Relaxed point defects in MgZn3O4 (P-4m2)

Each is one defect in a periodic cell, named by the atoms that it adds and removes. Nearby atoms may have rearranged, and its site needn't be the most stable one. Unless it was free, the lattice is the bulk crystal's, which may come from another functional.

One interstitial O atom (Mg9O37Zn27, charge -2), loosely relaxed in r2SCAN:
73
Lattice="0 -9.6903 0 -3.2301 -3.2301 9.048 -9.6903 3.2301 0" pbc="T T T"
Mg -6.469 -6.459 0.01
Mg -3.248 -6.47 0.034
Mg -3.248 -3.244 0.001
Mg -3.198 0.017 0.064
O -9.692 -4.875 0.838
O -6.429 -1.601 1.04
O -6.489 -4.853 1.126
O -3.273 -4.837 1.093
O -9.698 -1.604 1.071
O -3.258 -1.639 1.083
O -9.698 1.598 1.071
O -6.417 1.587 1.053
O -3.197 -8.064 1.163
Zn -1.631 -4.808 2.221
Zn -8.058 -1.597 2.192
Zn -1.622 -1.626 2.225
Zn -8.054 1.571 2.186
Zn -4.846 -8.075 2.266
Zn -1.541 -8.074 2.314
Zn -8.151 -4.86 2.286
Zn -4.874 -4.856 2.273
Zn -4.859 -1.625 2.251
O -1.822 -9.866 3.417
O -7.908 -6.659 3.37
O -4.854 -6.468 3.402
O -1.779 -6.267 3.408
O -9.684 -4.843 3.395
O -4.775 -3.233 3.395
O -1.603 -3.219 3.384
O -7.849 -3.061 3.369
O -8.091 -0.012 3.356
O -4.922 -0.01 3.385
Zn -9.693 -6.387 4.481
Zn -9.656 -3.29 4.464
Zn -3.183 -3.228 4.543
Zn -9.682 0.013 4.499
Zn -6.521 -0.007 4.522
Zn -3.32 -9.724 4.558
Zn -6.453 -6.477 4.553
Zn -3.261 -6.451 4.558
Zn -6.386 -3.208 4.558
O -9.688 -8.047 5.627
O -9.646 -1.635 5.608
O -6.464 -8.106 5.693
O -3.266 -8.084 5.684
O -6.439 -4.849 5.675
O -3.239 -4.827 5.709
O -6.423 -1.587 5.704
O -3.256 -1.643 5.725
O -9.665 -4.815 5.941
Zn -11.249 -1.642 6.736
Zn -11.286 -8.063 6.79
Zn -8.099 -8.076 6.786
Zn -4.868 -8.083 6.811
Zn -4.855 -4.851 6.811
Zn -11.334 -4.839 6.817
Zn -8.068 -1.614 6.783
Zn -4.845 -11.313 6.868
Zn -8.02 -4.836 6.865
O -8.083 -9.691 7.947
O -11.315 -6.463 7.936
O -4.864 -6.467 7.948
O -4.868 -3.265 7.949
O -11.255 -0.033 7.88
O -4.889 -9.669 7.953
O -8.075 -6.498 7.964
O -11.325 -3.196 7.95
O -8.004 -3.183 7.972
Mg -3.246 -9.681 9.01
Mg -9.711 -6.479 9.047
Mg -3.242 -6.461 9.029
Mg -3.2 -3.276 8.967
Mg -9.666 -3.235 8.984

One interstitial O atom (Mg9O37Zn27, charge -1, atomic moments summing to 0.9 μB), relaxed in r2SCAN:
73
Lattice="0 -9.6903 0 -3.2301 -3.2301 9.048 -9.6903 3.2301 0" pbc="T T T"
Mg -3.244 -6.481 0.025
Mg -6.47 -6.448 0.009
Mg -3.232 -3.261 0.003
Mg -3.2 -0.006 0.041
O -9.705 -4.863 0.883
O -3.257 -4.86 1.111
O -6.483 -4.836 1.123
O -3.241 -1.65 1.087
O -9.699 -1.608 1.082
O -6.43 -1.591 1.053
O -9.696 1.608 1.079
O -6.446 1.617 1.091
O -3.205 -8.085 1.15
Zn -8.129 -4.795 2.239
Zn -1.623 -4.845 2.229
Zn -1.62 -1.663 2.23
Zn -8.051 -1.558 2.194
Zn -4.848 -1.623 2.242
Zn -8.08 1.614 2.214
Zn -4.846 -8.081 2.263
Zn -1.557 -8.124 2.262
Zn -4.868 -4.846 2.271
O -1.772 -9.864 3.413
O -7.993 -6.557 3.392
O -4.859 -6.467 3.398
O -1.704 -6.371 3.398
O -9.687 -4.848 3.407
O -1.599 -3.261 3.388
O -4.792 -3.228 3.395
O -7.906 -3.058 3.368
O -8.083 0.027 3.368
O -4.896 -0.011 3.383
Zn -6.461 -6.46 4.549
Zn -3.254 -6.474 4.539
Zn -9.722 -6.41 4.532
Zn -9.622 -3.265 4.508
Zn -6.407 -3.196 4.545
Zn -3.191 -3.235 4.538
Zn -9.68 0.006 4.509
Zn -6.496 -0.003 4.523
Zn -3.3 -9.735 4.552
O -9.693 -8.054 5.638
O -9.656 -1.636 5.627
O -6.473 -8.085 5.672
O -3.253 -8.093 5.67
O -3.227 -4.854 5.675
O -6.452 -4.836 5.663
O -3.249 -1.651 5.711
O -6.437 -1.585 5.693
O -9.66 -4.837 5.904
Zn -4.849 -11.314 6.845
Zn -11.297 -8.069 6.798
Zn -8.094 -8.078 6.795
Zn -4.869 -8.084 6.794
Zn -4.846 -4.859 6.788
Zn -11.331 -4.837 6.821
Zn -11.27 -1.641 6.756
Zn -8.065 -1.61 6.795
Zn -8.019 -4.834 6.877
O -4.886 -9.673 7.94
O -11.313 -6.464 7.937
O -4.855 -6.47 7.937
O -4.862 -3.266 7.93
O -11.266 -0.029 7.893
O -8.085 -9.689 7.952
O -8.063 -6.495 7.965
O -11.32 -3.204 7.953
O -8.026 -3.185 7.976
Mg -3.248 -9.675 9.002
Mg -9.7 -6.459 9.039
Mg -3.241 -6.46 9.033
Mg -3.212 -3.266 8.971
Mg -9.676 -3.212 9.013

One interstitial Mg atom (Mg10O36Zn27, charge +2), relaxed in r2SCAN:
73
Lattice="0 -9.6903 0 -3.2301 -3.2301 9.048 -9.6903 3.2301 0" pbc="T T T"
Mg -9.686 -3.257 0.034
Mg -0.02 -3.207 0.04
O -3.263 -8.073 1.059
O -6.39 -4.846 1.055
O -3.2 -4.847 1.086
O -9.692 -1.619 1.121
O -6.485 -1.623 1.083
O -3.294 -1.62 1.063
O -6.423 1.608 1.06
O -9.688 -4.946 1.151
O -9.708 1.709 1.164
Zn -4.844 -8.077 2.246
Zn -4.781 -4.848 2.239
Zn -1.613 -4.839 2.243
Zn -8.077 -1.622 2.238
Zn -4.907 -1.622 2.243
Zn -1.835 -7.897 2.28
Mg -9.694 -6.457 2.311
Zn -7.828 -4.683 2.269
Zn -1.862 -1.778 2.288
Zn -7.867 1.437 2.266
O -1.565 -9.681 3.374
O -8.126 -6.464 3.362
O -4.85 -6.464 3.368
O -1.63 -6.416 3.434
O -1.621 -3.265 3.432
O -8.071 -3.204 3.423
O -4.835 -3.236 3.369
O -8.057 -0.044 3.426
O -4.824 -0.002 3.367
Zn -6.413 -9.698 4.549
Zn -3.242 -9.686 4.537
Zn -6.448 -6.477 4.514
Zn -9.692 -3.22 4.542
Zn -6.42 -3.211 4.543
Zn -9.684 -0.025 4.539
Zn -3.27 -6.447 4.562
Zn -3.26 -3.25 4.561
Zn -9.692 -6.443 4.865
O -3.215 -11.3 5.642
O -6.429 -8.071 5.648
O -6.477 -4.86 5.607
O -9.674 -8.129 5.693
O -3.219 -8.08 5.654
O -9.712 -4.779 5.734
O -3.245 -4.848 5.682
O -9.68 -1.622 5.658
O -6.45 -1.61 5.651
Zn -4.846 -11.273 6.766
Zn -11.316 -8.077 6.797
Zn -8.026 -8.102 6.8
Zn -4.821 -8.073 6.818
Zn -4.888 -4.877 6.767
Zn -8.031 -4.816 6.802
Zn -11.29 -1.651 6.763
Zn -8.065 -1.613 6.778
Zn -11.356 -4.822 6.862
O -8.052 -9.699 7.916
O -4.815 -9.699 7.949
O -11.319 -6.477 7.949
O -8.073 -6.459 7.886
O -8.08 -3.219 7.917
O -4.897 -3.23 7.866
O -11.265 -0.016 7.889
O -4.84 -6.449 7.952
O -11.34 -3.204 7.976
Mg -3.241 -3.246 8.798
Mg -9.664 -9.697 8.999
Mg -6.455 -9.679 9.007
Mg -9.671 -6.451 8.996
Mg -6.481 -6.477 9.006
Mg -9.685 -3.248 9.005
Mg -6.477 -3.23 9.007

One interstitial Zn atom (Mg9O36Zn28, charge +2), loosely relaxed in r2SCAN:
73
Lattice="0 -9.6903 0 -3.2301 -3.2301 9.048 -9.6903 3.2301 0" pbc="T T T"
Mg -9.684 -3.242 0.016
Mg -0.021 -3.224 0.023
O -3.258 -8.077 1.063
O -9.68 -4.921 1.125
O -6.391 -4.847 1.054
O -3.201 -4.849 1.084
O -9.692 -1.619 1.116
O -6.486 -1.623 1.082
O -3.293 -1.62 1.064
O -6.431 1.61 1.063
O -9.709 1.685 1.136
Zn -4.847 -8.076 2.24
Zn -4.783 -4.849 2.237
Zn -1.613 -4.841 2.24
Zn -8.077 -1.619 2.235
Zn -4.906 -1.623 2.24
Zn -1.827 -7.915 2.285
Zn -9.689 -6.456 2.317
Zn -7.828 -4.692 2.272
Zn -1.855 -1.766 2.287
Zn -7.88 1.453 2.271
O -1.598 -9.686 3.397
O -8.086 -6.46 3.386
O -4.845 -6.466 3.368
O -1.621 -6.422 3.427
O -1.622 -3.264 3.424
O -8.065 -3.203 3.417
O -4.835 -3.237 3.368
O -8.065 -0.039 3.421
O -4.832 -0.001 3.364
Zn -6.423 -9.701 4.544
Zn -9.683 -3.218 4.537
Zn -6.418 -3.211 4.541
Zn -9.691 -0.024 4.537
Zn -3.281 -9.679 4.562
Zn -6.407 -6.478 4.551
Zn -3.258 -6.447 4.555
Zn -3.258 -3.248 4.554
Zn -9.688 -6.443 4.85
O -3.221 -11.302 5.645
O -6.469 -4.853 5.617
O -9.674 -8.126 5.69
O -6.433 -8.082 5.654
O -3.227 -8.071 5.66
O -9.709 -4.78 5.728
O -3.243 -4.848 5.676
O -9.68 -1.622 5.655
O -6.451 -1.611 5.652
Zn -4.851 -11.28 6.773
Zn -11.316 -8.077 6.793
Zn -8.031 -8.105 6.804
Zn -4.83 -8.074 6.823
Zn -4.876 -4.87 6.774
Zn -8.033 -4.818 6.803
Zn -11.29 -1.648 6.763
Zn -8.068 -1.616 6.78
Zn -11.353 -4.819 6.854
O -8.054 -9.703 7.919
O -4.82 -9.7 7.947
O -11.315 -6.473 7.94
O -8.073 -6.461 7.887
O -4.845 -6.449 7.949
O -8.081 -3.22 7.919
O -4.892 -3.23 7.877
O -11.268 -0.015 7.889
O -11.337 -3.205 7.97
Mg -3.238 -3.243 8.815
Mg -9.668 -9.698 9
Mg -6.456 -9.683 9.011
Mg -9.672 -6.452 8.996
Mg -6.482 -6.477 9.009
Mg -9.687 -3.246 9.008
Mg -6.478 -3.232 9.009

O in place of one Mg atom (Mg8O37Zn27, charge -2), loosely relaxed in r2SCAN:
72
Lattice="0 -9.6903 0 -3.2301 -3.2301 9.048 -9.6903 3.2301 0" pbc="T T T"
Mg -3.233 0.004 0.005
O -0.503 -8.468 0.504
O -9.686 -1.657 1.023
O -3.325 -8.058 1.104
O -6.346 -4.871 1.102
O -3.184 -4.839 1.08
O -6.477 -1.653 1.095
O -3.277 -1.626 1.11
O -6.485 1.583 1.109
O -9.719 1.375 1.214
O -9.464 -4.393 1.599
Zn -1.679 -8.134 2.204
Zn -1.55 -4.85 2.222
Zn -8.125 -1.647 2.222
Zn -1.61 -1.625 2.198
Zn -8.142 1.592 2.203
Zn -4.899 -8.086 2.251
Zn -4.742 -4.847 2.265
Zn -4.875 -1.638 2.256
Zn -7.801 -4.89 2.393
O -1.635 -9.71 3.373
O -8.026 -6.528 3.406
O -4.833 -6.471 3.383
O -1.632 -6.475 3.358
O -1.641 -3.266 3.399
O -7.975 -3.21 3.436
O -4.83 -3.244 3.408
O -8.069 -0.047 3.378
O -4.866 -0.015 3.382
Zn -9.672 -3.27 4.444
Zn -3.243 -9.719 4.502
Zn -9.689 -6.48 4.467
Zn -6.425 -6.499 4.544
Zn -3.204 -6.474 4.504
Zn -9.694 -0.032 4.503
Zn -6.489 -0.022 4.517
Zn -6.405 -3.207 4.619
Zn -3.213 -3.24 4.56
O -9.677 -8.078 5.6
O -3.223 -8.096 5.622
O -9.679 -4.873 5.615
O -6.472 -4.89 5.63
O -3.228 -4.886 5.637
O -9.671 -1.678 5.599
O -3.24 -11.298 5.651
O -6.471 -8.102 5.653
O -6.465 -1.579 5.678
Zn -11.316 -8.143 6.799
Zn -8.106 -8.104 6.782
Zn -4.843 -8.073 6.753
Zn -11.294 -4.891 6.758
Zn -8.069 -4.837 6.781
Zn -4.814 -4.84 6.807
Zn -11.305 -1.631 6.791
Zn -8.097 -1.631 6.794
Zn -4.819 -11.326 6.864
O -5.113 -3.259 7.751
O -11.069 -0.042 7.768
O -8.046 -9.699 7.936
O -4.857 -9.641 7.893
O -11.293 -6.491 7.909
O -8.078 -6.471 7.92
O -4.861 -6.482 7.897
O -11.31 -3.285 7.891
O -8.133 -3.248 7.948
Mg -3.242 -9.802 9.001
Mg -9.689 -9.727 9.043
Mg -6.439 -9.696 9.028
Mg -9.694 -6.495 9.031
Mg -6.453 -6.451 9.021
Mg -3.24 -6.472 8.994
Mg -9.736 -3.255 9.046

O in place of one Mg atom (Mg8O37Zn27, charge -1, atomic moments summing to 0.9 μB), loosely relaxed in r2SCAN:
72
Lattice="0 -9.6903 0 -3.2301 -3.2301 9.048 -9.6903 3.2301 0" pbc="T T T"
Mg -6.465 -6.475 0.007
Mg -6.494 -0.007 0.004
Mg -3.243 -0.02 0.016
O -9.708 -5.468 0.115
O -9.682 -1.697 1.043
O -3.232 -8.077 1.111
O -6.425 -4.842 1.102
O -3.206 -4.848 1.108
O -6.469 -1.632 1.101
O -3.266 -1.633 1.127
O -6.457 1.602 1.115
O -9.714 1.368 1.241
O -9.666 -4.666 1.342
Zn -4.866 -8.088 2.248
Zn -1.561 -4.839 2.229
Zn -8.106 -1.629 2.224
Zn -1.61 -1.647 2.227
Zn -8.12 1.588 2.21
Zn -1.737 -8.111 2.347
Zn -4.802 -4.838 2.257
Zn -4.871 -1.631 2.263
Zn -7.909 -4.88 2.351
O -1.633 -9.725 3.405
O -8.044 -6.501 3.387
O -4.829 -6.468 3.373
O -1.604 -6.465 3.385
O -1.65 -3.278 3.419
O -8.054 -3.24 3.387
O -4.862 -3.242 3.403
O -8.073 -0.048 3.389
O -4.856 -0.005 3.384
Zn -3.257 -9.713 4.531
Zn -9.676 -6.478 4.497
Zn -6.435 -6.492 4.528
Zn -3.222 -6.452 4.522
Zn -9.672 -3.23 4.52
Zn -3.247 -3.242 4.55
Zn -9.699 -0.02 4.511
Zn -6.484 -0.015 4.515
Zn -6.457 -3.227 4.571
O -9.668 -8.075 5.615
O -3.224 -8.081 5.635
O -9.665 -4.859 5.631
O -6.465 -4.881 5.633
O -9.688 -1.641 5.648
O -6.469 -8.094 5.653
O -3.24 -4.87 5.657
O -6.49 -1.601 5.653
O -3.248 -1.613 5.654
Zn -11.311 -8.097 6.776
Zn -8.096 -8.094 6.794
Zn -4.849 -8.078 6.769
Zn -11.287 -4.841 6.76
Zn -8.054 -4.838 6.797
Zn -4.832 -4.843 6.825
Zn -11.327 -1.607 6.818
Zn -8.092 -1.618 6.81
Zn -4.85 -1.635 6.816
O -11.103 -9.685 7.79
O -5.078 -3.239 7.789
O -4.857 -9.676 7.91
O -11.266 -6.453 7.892
O -8.061 -6.467 7.932
O -4.856 -6.488 7.916
O -11.309 -3.255 7.913
O -8.051 -9.691 7.958
O -8.116 -3.239 7.955
Mg -3.213 -9.755 8.938
Mg -6.441 -9.692 9.044
Mg -9.68 -6.464 9.025
Mg -6.447 -6.461 9.044
Mg -3.237 -6.482 9.018

O in place of one Mg atom (Mg8O37Zn27, charge +1, atomic moments summing to 0.9 μB), loosely relaxed in r2SCAN:
72
Lattice="0 -9.6903 0 -3.2301 -3.2301 9.048 -9.6903 3.2301 0" pbc="T T T"
Mg -6.61 -6.459 0.017
Mg -3.305 -6.457 -0.001
Mg -0.024 -6.462 0.005
Mg -6.482 -3.23 0.003
Mg -3.233 -3.23 0.023
Mg -9.667 0.007 0.014
Mg -3.109 -0.002 0.03
O -3.216 -8.078 1.094
O -6.513 -4.854 1.094
O -3.253 -4.852 1.111
O -9.69 -1.617 1.105
O -6.463 -1.611 1.094
O -3.194 -1.603 1.114
O -6.498 1.619 1.081
O -9.688 -4.667 1.285
O -9.676 1.434 1.3
Zn -4.867 -8.077 2.202
Zn -4.883 -4.858 2.231
Zn -1.616 -4.848 2.234
Zn -8.079 -1.611 2.245
Zn -4.847 -1.605 2.226
Zn -8.061 -8.079 2.305
Zn -1.622 -8.073 2.271
Zn -8.078 -4.848 2.304
Zn -1.602 -1.61 2.297
O -1.613 -9.677 3.414
O -8.059 -6.462 3.436
O -4.879 -6.479 3.366
O -1.61 -6.449 3.403
O -1.618 -3.253 3.402
O -8.055 -3.209 3.421
O -4.864 -3.23 3.355
O -8.066 -0.025 3.428
O -4.878 0.013 3.363
Zn -3.25 -6.51 4.449
Zn -6.463 -9.692 4.539
Zn -3.257 -9.632 4.456
Zn -9.685 -6.452 4.533
Zn -9.679 -3.23 4.519
Zn -6.443 -3.222 4.526
Zn -3.249 -3.236 4.466
Zn -9.696 -0.011 4.518
Zn -6.456 -6.465 4.551
O -3.237 -4.875 5.568
O -3.251 -1.588 5.563
O -9.715 -8.091 5.678
O -6.473 -8.083 5.692
O -3.25 -8.07 5.671
O -9.677 -4.836 5.683
O -6.431 -4.827 5.69
O -9.697 -1.612 5.691
O -6.45 -1.626 5.701
Zn -4.802 -11.154 6.701
Zn -11.365 -7.926 6.673
Zn -4.792 -4.991 6.702
Zn -11.354 -1.763 6.679
Zn -8.097 -8.072 6.816
Zn -4.859 -8.071 6.815
Zn -11.311 -4.842 6.786
Zn -8.061 -4.844 6.819
Zn -8.079 -1.612 6.821
O -4.492 -3.226 7.818
O -11.666 0.003 7.798
O -11.333 -6.461 7.933
O -11.281 -3.227 7.939
O -8.204 -9.689 7.964
O -4.888 -9.691 7.959
O -8.081 -6.458 7.956
O -4.835 -6.454 7.962
O -7.961 -3.225 7.965
O -3.23 -3.24 8.609
Mg -9.641 -3.233 9.035

O in place of one Zn atom (Mg9O37Zn26, charge +2), loosely relaxed in r2SCAN:
72
Lattice="0 -9.6903 0 -3.2301 -3.2301 9.048 -9.6903 3.2301 0" pbc="T T T"
Mg -3.25 -3.23 0.001
Mg -3.219 -0.006 0
O -3.205 -8.08 1.128
O -9.683 -4.853 1.111
O -3.241 -4.855 1.108
O -6.453 -4.837 1.102
O -9.7 -1.62 1.108
O -6.437 -1.607 1.097
O -3.202 -1.603 1.148
O -9.667 1.618 1.114
O -6.43 1.616 1.097
Zn -1.587 -7.883 2.144
Zn -8.037 -8.065 2.248
Zn -1.626 -4.856 2.23
Zn -8.054 -4.826 2.247
Zn -1.574 -1.784 2.164
Zn -8.065 -1.606 2.215
Zn -4.844 -8.062 2.254
Zn -4.852 -4.85 2.251
Zn -4.858 -1.63 2.265
O -7.963 -6.444 3.304
O -4.798 -9.686 3.388
O -4.854 -6.46 3.403
O -1.632 -6.459 3.419
O -1.631 -3.255 3.402
O -8.08 -3.21 3.368
O -4.848 -3.24 3.392
O -8.071 0.002 3.366
O -10.987 -6.596 3.706
O -9.932 -6.603 4.441
Zn -6.475 -6.455 4.535
Zn -3.257 -3.254 4.537
Zn -9.662 -3.22 4.509
Zn -6.471 -3.24 4.515
Zn -9.679 -0.044 4.477
Zn -6.467 -0.002 4.5
Zn -3.255 -6.45 4.553
Zn -3.394 -9.688 4.699
O -9.746 -8.133 5.63
O -6.464 -8.08 5.64
O -9.679 -1.608 5.644
O -6.453 -1.612 5.63
O -3.237 -8.062 5.686
O -3.229 -4.851 5.676
O -6.455 -4.846 5.655
O -9.713 -4.715 5.717
O -3.234 -1.639 5.67
Zn -11.329 -8.072 6.822
Zn -4.879 -8.062 6.823
Zn -8.079 -8.041 6.755
Zn -11.299 -4.842 6.816
Zn -8.081 -4.844 6.766
Zn -4.856 -4.85 6.806
Zn -11.293 -1.618 6.793
Zn -8.055 -1.614 6.782
Zn -4.877 -1.634 6.809
O -11.292 -9.688 7.925
O -8.087 -9.665 7.886
O -4.848 -9.698 7.933
O -11.305 -6.461 7.931
O -8.078 -6.453 7.914
O -11.299 -3.22 7.939
O -8.047 -3.225 7.921
O -4.836 -3.234 7.946
O -4.856 -6.456 7.956
Mg -9.679 -9.684 9.037
Mg -6.481 -9.683 9.016
Mg -3.225 -9.683 9.028
Mg -9.686 -6.452 9.037
Mg -12.913 -3.239 9.035
Mg -9.669 -3.228 9.03
Mg -12.906 -0.006 9.034

O in place of one Zn atom (Mg9O37Zn26, charge -2), loosely relaxed in r2SCAN:
72
Lattice="0 -9.6903 0 -3.2301 -3.2301 9.048 -9.6903 3.2301 0" pbc="T T T"
Mg -9.694 -6.45 0.034
Mg -3.277 -6.455 0.036
Mg -6.533 -6.433 0.012
Mg -6.527 -3.263 0.018
Mg -9.692 -3.249 0.037
Mg -3.284 -3.242 0.023
Mg -0.024 -3.231 0.006
Mg -3.246 0.01 0.025
O -5.747 -4.849 0.929
O -9.999 -4.852 0.959
O -7.298 -4.849 0.99
O -3.339 -8.074 1.139
O -9.652 -1.601 1.104
O -6.443 -1.615 1.088
O -3.256 -1.619 1.128
O -9.733 1.598 1.112
O -6.506 1.613 1.089
O -3.123 -4.84 1.153
Zn -4.933 -8.071 2.272
Zn -1.639 -8.09 2.266
Zn -8.109 -8.024 2.263
Zn -1.517 -4.856 2.289
Zn -8.043 -1.662 2.266
Zn -4.874 -1.624 2.273
Zn -1.633 -1.612 2.274
Zn -4.615 -4.845 2.479
O -1.696 -9.706 3.432
O -1.64 -6.467 3.423
O -1.608 -3.229 3.423
O -8.081 0.002 3.372
O -4.897 -0.006 3.408
O -8.131 -6.605 3.508
O -4.855 -6.497 3.465
O -4.799 -3.19 3.47
O -8.049 -3.084 3.504
Zn -9.716 -6.456 4.514
Zn -6.549 -6.445 4.51
Zn -9.647 -3.268 4.472
Zn -6.482 -3.239 4.533
Zn -9.652 0.009 4.542
Zn -3.299 -9.696 4.56
Zn -3.226 -6.488 4.563
Zn -3.189 -3.201 4.602
Zn -6.517 -0.001 4.555
O -3.265 -11.289 5.717
O -9.738 -8.088 5.703
O -6.477 -8.077 5.689
O -3.274 -8.081 5.689
O -6.463 -4.851 5.676
O -3.258 -4.859 5.662
O -9.727 -4.839 5.667
O -9.717 -1.626 5.653
O -6.442 -1.605 5.704
Zn -11.332 -8.074 6.85
Zn -8.1 -8.075 6.811
Zn -4.891 -8.065 6.825
Zn -4.869 -4.852 6.806
Zn -11.328 -4.829 6.786
Zn -8.099 -4.836 6.778
Zn -11.315 -1.637 6.772
Zn -8.096 -1.625 6.776
Zn -4.87 -11.294 6.885
O -8.109 -9.719 7.92
O -11.349 -6.414 7.9
O -8.106 -6.43 7.916
O -4.878 -3.266 7.944
O -11.333 -3.227 7.944
O -8.09 -3.231 7.943
O -11.358 -0.051 7.892
O -4.887 -9.648 7.965
O -4.882 -6.451 7.967
Mg -9.711 -3.232 9.043

O in place of one Zn atom (Mg9O37Zn26, charge -4), relaxed in r2SCAN:
72
Lattice="0 -9.6903 0 -3.2301 -3.2301 9.048 -9.6903 3.2301 0" pbc="T T T"
Mg -3.269 -6.497 0.034
Mg -0.069 -3.176 0.043
Mg -0.054 -9.653 0.084
Mg -0.061 -6.44 0.077
Mg -3.543 -3.452 0.068
Mg -6.415 -6.236 0.262
O -5.454 -4.485 0.514
O -9.969 -4.816 1.024
O -6.436 -1.577 0.99
O -6.4 1.534 0.986
O -3.312 -8.158 1.091
O -3.279 -1.705 1.077
O -9.663 -1.564 1.104
O -3.029 -4.979 1.198
O -9.724 1.652 1.153
Zn -7.975 -7.734 2.217
O -6.894 -5.926 2.196
Zn -4.892 -1.661 2.218
Zn -8.019 -1.628 2.2
Zn -4.924 -8.071 2.256
Zn -1.688 -8.055 2.278
Zn -5.033 -4.985 2.31
Zn -1.53 -4.837 2.338
Zn -1.663 -1.615 2.252
O -8.047 -0.016 3.283
O -1.776 -9.696 3.421
O -4.775 -3.257 3.368
O -1.579 -3.188 3.445
O -8.061 -3.082 3.436
O -4.896 -0.057 3.365
O -4.682 -6.577 3.503
O -1.602 -6.465 3.465
O -8.375 -7.156 4.018
Zn -6.626 -6.351 4.18
Zn -6.443 -3.189 4.404
Zn -6.535 -9.631 4.494
Zn -3.211 -3.249 4.546
Zn -9.629 -3.145 4.484
Zn -9.56 0.206 4.49
Zn -3.368 -9.703 4.571
Zn -3.168 -6.455 4.638
Zn -9.941 -6.442 4.672
O -6.376 -4.828 5.492
O -6.446 -1.604 5.629
O -9.715 -1.511 5.644
O -6.425 -8.097 5.668
O -3.269 -8.111 5.731
O -9.802 -4.743 5.664
O -3.299 -1.637 5.708
O -3.205 -4.819 5.756
O -9.902 -8.115 5.87
Zn -8.016 -4.712 6.53
Zn -8.102 -8.03 6.714
Zn -8.078 -1.539 6.749
Zn -4.926 -8.066 6.845
Zn -4.919 -4.933 6.793
Zn -11.368 -4.788 6.838
Zn -4.92 -1.639 6.846
Zn -11.245 -1.48 6.866
Zn -11.459 -8.088 6.958
O -8.033 -6.261 7.615
O -8.07 -3.212 7.827
O -8.07 -9.691 7.898
O -4.877 -9.704 7.944
O -4.883 -3.297 7.93
O -11.378 -3.164 7.94
O -4.953 -6.476 8.018
O -11.378 -6.396 7.984
O -11.308 -9.651 8.118
Mg -9.617 -6.311 8.811
Mg -9.691 -3.209 8.935
Mg -6.513 -3.306 9.028

O in place of one Zn atom (Mg9O37Zn26, charge +1, atomic moments summing to 0.9 μB), loosely relaxed in r2SCAN:
72
Lattice="0 -9.6903 0 -3.2301 -3.2301 9.048 -9.6903 3.2301 0" pbc="T T T"
Mg -3.238 -3.23 0.016
Mg -3.221 -0.005 0.006
O -3.211 -8.085 1.132
O -9.69 -4.85 1.102
O -3.241 -4.855 1.111
O -6.454 -4.833 1.091
O -9.702 -1.615 1.107
O -6.444 -1.607 1.098
O -3.201 -1.604 1.145
O -9.671 1.61 1.106
O -6.44 1.613 1.094
Zn -8.053 -8.073 2.247
Zn -1.589 -7.942 2.179
Zn -1.629 -4.859 2.242
Zn -8.066 -4.819 2.236
Zn -1.57 -1.743 2.191
Zn -8.07 -1.606 2.222
Zn -4.854 -8.063 2.259
Zn -4.86 -4.858 2.259
Zn -4.854 -1.627 2.259
O -7.964 -6.444 3.288
O -4.804 -9.69 3.388
O -4.853 -6.466 3.408
O -1.625 -6.464 3.41
O -8.072 -3.212 3.365
O -4.84 -3.236 3.387
O -1.626 -3.249 3.399
O -8.067 0.003 3.369
O -1.46 -9.742 3.533
O -10.064 -6.557 4.319
Zn -6.478 -6.453 4.545
Zn -3.249 -6.459 4.549
Zn -3.251 -3.251 4.54
Zn -9.666 -3.221 4.501
Zn -6.463 -3.227 4.508
Zn -9.681 -0.05 4.476
Zn -6.461 0.002 4.507
Zn -3.341 -9.697 4.65
O -6.448 -8.079 5.648
O -9.674 -1.61 5.65
O -6.449 -1.609 5.64
O -9.712 -8.212 5.72
O -3.228 -8.076 5.683
O -3.222 -4.853 5.679
O -6.444 -4.836 5.654
O -9.685 -4.719 5.729
O -3.231 -1.635 5.676
Zn -11.331 -8.07 6.827
Zn -4.859 -8.07 6.821
Zn -8.038 -8.044 6.783
Zn -11.291 -4.846 6.803
Zn -8.048 -4.84 6.777
Zn -4.845 -4.846 6.807
Zn -11.28 -1.616 6.793
Zn -8.059 -1.612 6.785
Zn -4.868 -1.628 6.811
O -11.297 -9.69 7.938
O -8.075 -9.67 7.912
O -4.848 -9.697 7.946
O -11.304 -6.457 7.94
O -8.061 -6.448 7.928
O -11.299 -3.225 7.94
O -8.051 -3.223 7.934
O -4.854 -6.458 7.955
O -4.839 -3.233 7.952
Mg -9.681 -9.684 9.041
Mg -6.473 -9.691 9.04
Mg -3.226 -9.684 9.037
Mg -9.679 -6.452 9.035
Mg -12.912 -3.239 9.032
Mg -9.675 -3.229 9.031
Mg -12.91 -0.008 9.041
